Relaxed crystal structures

Bi4TeS5 (P-3m1), relaxed in r2SCAN+rVV10:
{"group": "P-3m1", "cell": {"a": 4.019, "c": 19.68}, "sites": [["Bi", "2d", "1/3", "2/3", 0.1123], ["Bi", "2d", "1/3", "2/3", 0.6002], ["Te", "1a", 0, 0, 0], ["S", "1b", 0, 0, 0.5], ["S", "2c", 0, 0, 0.3237], ["S", "2d", "1/3", "2/3", 0.8154]]}

Bi4TeS5 (R3m), relaxed in r2SCAN+rVV10:
{"group": "R3m", "cell": {"a": 4.077, "c": 57.27}, "sites": [["Te", "3a", 0, 0, 0], ["Bi", "3a", 0, 0, 0.699], ["S", "3a", 0, 0, 0.3978], ["Bi", "3a", 0, 0, 0.0962], ["S", "3a", 0, 0, 0.7872], ["S", "3a", 0, 0, 0.5014], ["Bi", "3a", 0, 0, 0.1923], ["S", "3a", 0, 0, 0.8915], ["Bi", "3a", 0, 0, 0.5899], ["S", "3a", 0, 0, 0.2812]]}

Bi4TeS5 (Pmn21), relaxed in r2SCAN+rVV10:
{"group": "Pmn2_1", "cell": {"a": 4.055, "b": 11.707, "c": 11.25}, "sites": [["Bi", "2a", 0, 0.7454, 0.168], ["Bi", "2a", 0, 0.099, 0.983], ["S", "2a", 0, 0.1482, 0.5605], ["Te", "2a", 0, 0.9739, 0.3039], ["S", "2a", 0, 0.3001, 0.8861], ["Bi", "2a", 0, 0.2772, 0.3293], ["Bi", "2a", 0, 0.5908, 0.5376], ["S", "2a", 0, 0.6197, 0.9467], ["S", "2a", 0, 0.4681, 0.1956], ["S", "2a", 0, 0.7882, 0.6437]]}

Bi4TeS5 (Pmn21), relaxed in r2SCAN+rVV10:
{"group": "Pmn2_1", "cell": {"a": 4.034, "b": 23.783, "c": 11.266}, "sites": [["Bi", "2a", 0, 0.8628, 0.172], ["Bi", "2a", 0, 0.0658, 0.9843], ["Te", "2a", 0, 0.0703, 0.5412], ["Te", "2a", 0, 0.9732, 0.3066], ["S", "2a", 0, 0.1632, 0.8823], ["Bi", "2a", 0, 0.1578, 0.3217], ["Bi", "2a", 0, 0.7795, 0.5318], ["S", "2a", 0, 0.7955, 0.9461], ["S", "2a", 0, 0.251, 0.1863], ["S", "2a", 0, 0.8774, 0.6418], ["Bi", "2a", 0, 0.6242, 0.3271], ["Bi", "2a", 0, 0.3068, 0.538], ["S", "2a", 0, 0.3251, 0.9418], ["S", "2a", 0, 0.719, 0.1959], ["S", "2a", 0, 0.4068, 0.6313], ["Bi", "2a", 0, 0.3883, 0.1773], ["Bi", "2a", 0, 0.5425, 0.9695], ["S", "2a", 0, 0.5618, 0.5625], ["S", "2a", 0, 0.4828, 0.3123], ["S", "2a", 0, 0.6424, 0.8767]]}

Bi4TeS5 (Pnma), relaxed in r2SCAN+rVV10:
{"group": "Pnma", "cell": {"a": 23.916, "b": 4.068, "c": 11.204}, "sites": [["Bi", "4c", 0.874, 0.25, 0.6076], ["Bi", "4c", 0.9405, 0.75, 0.9257], ["S", "4c", 0.926, 0.75, 0.5055], ["Te", "4c", 0.9854, 0.25, 0.7579], ["S", "4c", 0.8433, 0.75, 0.8313], ["Bi", "4c", 0.8601, 0.75, 0.2764], ["Bi", "4c", 0.7923, 0.25, 0.9881], ["S", "4c", 0.8095, 0.25, 0.3959], ["S", "4c", 0.7651, 0.75, 0.1472], ["S", "4c", 0.8897, 0.25, 0.094]]}

Bi2TeS2 (Pnma), relaxed in r2SCAN+rVV10:
{"group": "Pnma", "cell": {"a": 11.881, "b": 4.129, "c": 11.488}, "sites": [["Bi", "4c", 0.0249, 0.25, 0.1591], ["Bi", "4c", 0.3355, 0.25, 0.9442], ["Te", "4c", 0.0678, 0.25, 0.6398], ["S", "4c", 0.2129, 0.25, 0.2949], ["S", "4c", 0.3765, 0.25, 0.5469]]}

Bi4TeS5 (P21/c), relaxed in r2SCAN+rVV10:
{"group": "P2_1/c", "cell": {"a": 8.138, "b": 10.723, "c": 13.407, "beta": 107.57}, "sites": [["Bi", "4e", 0.1406, 0.1689, 0.531], ["Bi", "4e", 0.643, 0.1746, 0.5369], ["Bi", "4e", 0.4584, 0.4854, 0.6509], ["Bi", "4e", 0.9393, 0.4812, 0.6431], ["S", "4e", 0.4316, 0.0384, 0.6157], ["S", "4e", 0.935, 0.0427, 0.6198], ["Te", "4e", 0.2421, 0.3095, 0.7342], ["S", "4e", 0.7298, 0.3253, 0.7093], ["S", "4e", 0.3605, 0.3628, 0.4718], ["S", "4e", 0.8556, 0.361, 0.462]]}

Bi2TeS2 (Pnma), relaxed in r2SCAN+rVV10:
{"group": "Pnma", "cell": {"a": 10.893, "b": 4.138, "c": 12.765}, "sites": [["Bi", "4c", 0.0093, 0.25, 0.1472], ["Bi", "4c", 0.1712, 0.25, 0.5303], ["Te", "4c", 0.3158, 0.25, 0.7334], ["S", "4c", 0.1347, 0.25, 0.9714], ["S", "4c", 0.4548, 0.25, 0.1123]]}

Bi4TeS5 (Cmc21), relaxed in r2SCAN+rVV10:
{"group": "Cmc2_1", "cell": {"a": 4.064, "b": 23.922, "c": 11.084}, "sites": [["Bi", "4a", 0, 0.8789, 0.17], ["Te", "4a", 0, 0.9895, 0.3116], ["Bi", "4a", 0, 0.4457, 0.4848], ["S", "4a", 0, 0.4273, 0.0537], ["S", "4a", 0, 0.3475, 0.3755], ["Bi", "4a", 0, 0.359, 0.8233], ["Bi", "4a", 0, 0.7917, 0.5283], ["S", "4a", 0, 0.8115, 0.9462], ["S", "4a", 0, 0.2657, 0.6911], ["S", "4a", 0, 0.8878, 0.6364]]}

Bi4TeS5 (P21/m), relaxed in r2SCAN+rVV10:
{"group": "P2_1/m", "cell": {"a": 48.058, "b": 4.064, "c": 11.015, "beta": 89.85}, "sites": [["Bi", "2e", 0.0081, 0.25, 0.171], ["Te", "2e", 0.0621, 0.25, 0.313], ["Bi", "2e", 0.0391, 0.75, 0.4887], ["S", "2e", 0.03, 0.75, 0.0438], ["S", "2e", 0.9924, 0.75, 0.3658], ["Bi", "2e", 0.1421, 0.75, 0.3286], ["Te", "2e", 0.1953, 0.75, 0.1807], ["Bi", "2e", 0.1721, 0.25, 0.006], ["S", "2e", 0.164, 0.25, 0.456], ["S", "2e", 0.1258, 0.25, 0.1338], ["Bi", "2e", 0.1246, 0.25, 0.6699], ["Te", "2e", 0.0709, 0.25, 0.8146], ["Bi", "2e", 0.0938, 0.75, 0.9905], ["S", "2e", 0.103, 0.75, 0.5422], ["S", "2e", 0.1402, 0.75, 0.8647], ["Bi", "2e", 0.2603, 0.75, 0.8387], ["Te", "2e", 0.2046, 0.75, 0.7016], ["Bi", "2e", 0.2265, 0.25, 0.527], ["S", "2e", 0.2363, 0.25, 0.956], ["S", "2e", 0.2757, 0.25, 0.6353], ["Bi", "2e", 0.27, 0.25, 0.1844], ["Bi", "2e", 0.3032, 0.75, 0.4828], ["S", "2e", 0.2939, 0.75, 0.0618], ["S", "2e", 0.3162, 0.25, 0.3191], ["S", "2e", 0.2552, 0.75, 0.3737], ["Bi", "2e", 0.3851, 0.25, 0.3279], ["S", "2e", 0.4329, 0.25, 0.1939], ["Bi", "2e", 0.4205, 0.75, 0.0352], ["S", "2e", 0.4107, 0.75, 0.4414], ["S", "2e", 0.3708, 0.75, 0.1296], ["Bi", "2e", 0.3806, 0.75, 0.6769], ["S", "2e", 0.3326, 0.75, 0.8082], ["Bi", "2e", 0.3451, 0.25, 0.9669], ["S", "2e", 0.3551, 0.25, 0.5628], ["S", "2e", 0.3948, 0.25, 0.8729], ["Bi", "2e", 0.4975, 0.75, 0.8262], ["S", "2e", 0.4499, 0.75, 0.6928], ["Bi", "2e", 0.4623, 0.25, 0.5332], ["S", "2e", 0.472, 0.25, 0.9406], ["S", "2e", 0.5119, 0.25, 0.628]]}

Bi4TeS5 (P21/m), relaxed in r2SCAN+rVV10:
{"group": "P2_1/m", "cell": {"a": 14.087, "b": 4.076, "c": 9.946, "beta": 103.01}, "sites": [["S", "2e", 0.8738, 0.25, -0.0081], ["S", "2e", 0.3794, 0.25, 0.0012], ["Bi", "2e", 0.0671, 0.25, 0.1926], ["Bi", "2e", 0.3273, 0.75, 0.1973], ["Bi", "2e", 0.5726, 0.25, 0.1871], ["Bi", "2e", 0.8208, 0.75, 0.1808], ["Te", "2e", 0.2689, 0.25, 0.3842], ["S", "2e", 0.5151, 0.75, 0.3371], ["S", "2e", 0.7652, 0.25, 0.3288], ["S", "2e", 0.0054, 0.75, 0.3355]]}

Bi4TeS5 (Pmc21), relaxed in r2SCAN+rVV10:
{"group": "Pmc2_1", "cell": {"a": 4.075, "b": 12.83, "c": 10.697}, "sites": [["Bi", "2a", 0, 0.7762, 0.171], ["Te", "2a", 0, 0.9782, 0.3141], ["Bi", "2b", 0.5, 0.8939, 0.4929], ["S", "2b", 0.5, 0.86, 0.0405], ["S", "2b", 0.5, 0.715, 0.3712], ["Bi", "2b", 0.5, 0.7056, 0.8286], ["S", "2b", 0.5, 0.5355, 0.6785], ["Bi", "2a", 0, 0.6016, 0.5256], ["S", "2a", 0, 0.6229, 0.9605], ["S", "2a", 0, 0.781, 0.6491]]}

Bi4TeS5 (P21/m), relaxed in r2SCAN+rVV10:
{"group": "P2_1/m", "cell": {"a": 10.921, "b": 4.086, "c": 12.848, "beta": 102.46}, "sites": [["Bi", "2e", 0.0799, 0.25, 0.1492], ["Bi", "2e", 0.3094, 0.25, 0.679], ["Bi", "2e", 0.6601, 0.25, 0.5932], ["Bi", "2e", 0.6928, 0.25, 0.0537], ["Te", "2e", 0.1487, 0.25, 0.4393], ["S", "2e", 0.1115, 0.25, 0.9515], ["S", "2e", 0.4433, 0.25, 0.8859], ["S", "2e", 0.5303, 0.25, 0.3766], ["S", "2e", 0.7533, 0.25, 0.8161], ["S", "2e", 0.8269, 0.25, 0.2558]]}

Bi2S3 (P21/m), relaxed in r2SCAN+rVV10:
{"group": "P2_1/m", "cell": {"a": 11.032, "b": 4.033, "c": 12.628, "beta": 103.92}, "sites": [["Bi", "2e", 0.0831, 0.25, 0.1527], ["Bi", "2e", 0.2998, 0.25, 0.6685], ["Bi", "2e", 0.6554, 0.25, 0.5967], ["Bi", "2e", 0.6978, 0.25, 0.0604], ["S", "2e", 0.1902, 0.25, 0.4293], ["S", "2e", 0.1076, 0.25, 0.9497], ["S", "2e", 0.4382, 0.25, 0.8795], ["S", "2e", 0.5329, 0.25, 0.3707], ["S", "2e", 0.7494, 0.25, 0.8201], ["S", "2e", 0.8382, 0.25, 0.2651]]}

Bi4TeS5 (P21/m), relaxed in r2SCAN:
{"group": "P2_1/m", "cell": {"a": 11.103, "b": 4.11, "c": 12.962, "beta": 102.41}, "sites": [["Bi", "2e", 0.081, 0.25, 0.1468], ["Bi", "2e", 0.3123, 0.25, 0.6805], ["Bi", "2e", 0.6592, 0.25, 0.5928], ["Bi", "2e", 0.6945, 0.25, 0.0561], ["Te", "2e", 0.1554, 0.25, 0.4408], ["S", "2e", 0.1118, 0.25, 0.9518], ["S", "2e", 0.4408, 0.25, 0.8869], ["S", "2e", 0.533, 0.25, 0.3787], ["S", "2e", 0.7566, 0.25, 0.8157], ["S", "2e", 0.8233, 0.25, 0.2552]]}
